Relaxed structures from a DFT study of gaseous Al(PH3); name: (phosphine)aluminium

They can include metastable forms and fragments. An ion may have rearranged or come apart. Learned potentials proposed many of the starting structures.

The neutral form of Al(PH3) (1 Al, 3 H and 1 P atoms, doublet), relaxed in ωB97X-D3(BJ):
5
pbc="F F F"
Al -2.196 0.641 -0.88
P 0.042 -0.183 0.062
H 1.022 -1.01 -0.542
H 0.392 -0.486 1.401
H 0.74 1.038 -0.041

The cation of Al(PH3) (1 Al, 3 H and 1 P atoms, charge +1, singlet), relaxed in ωB97X-D3(BJ):
5
pbc="F F F"
Al -2.377 0.506 -0.921
P 0.154 -0.034 0.059
H 0.907 -1.015 -0.607
H 0.245 -0.488 1.386
H 1.071 1.031 0.083

The anion of Al(PH3) (1 Al, 3 H and 1 P atoms, charge -1, triplet), relaxed in ωB97X-D3(BJ):
5
pbc="F F F"
Al -2.237 0.459 -0.848
P 0.024 -0.005 0.009
H 0.886 -0.991 -0.566
H 0.272 -0.449 1.346
H 1.055 0.986 0.059
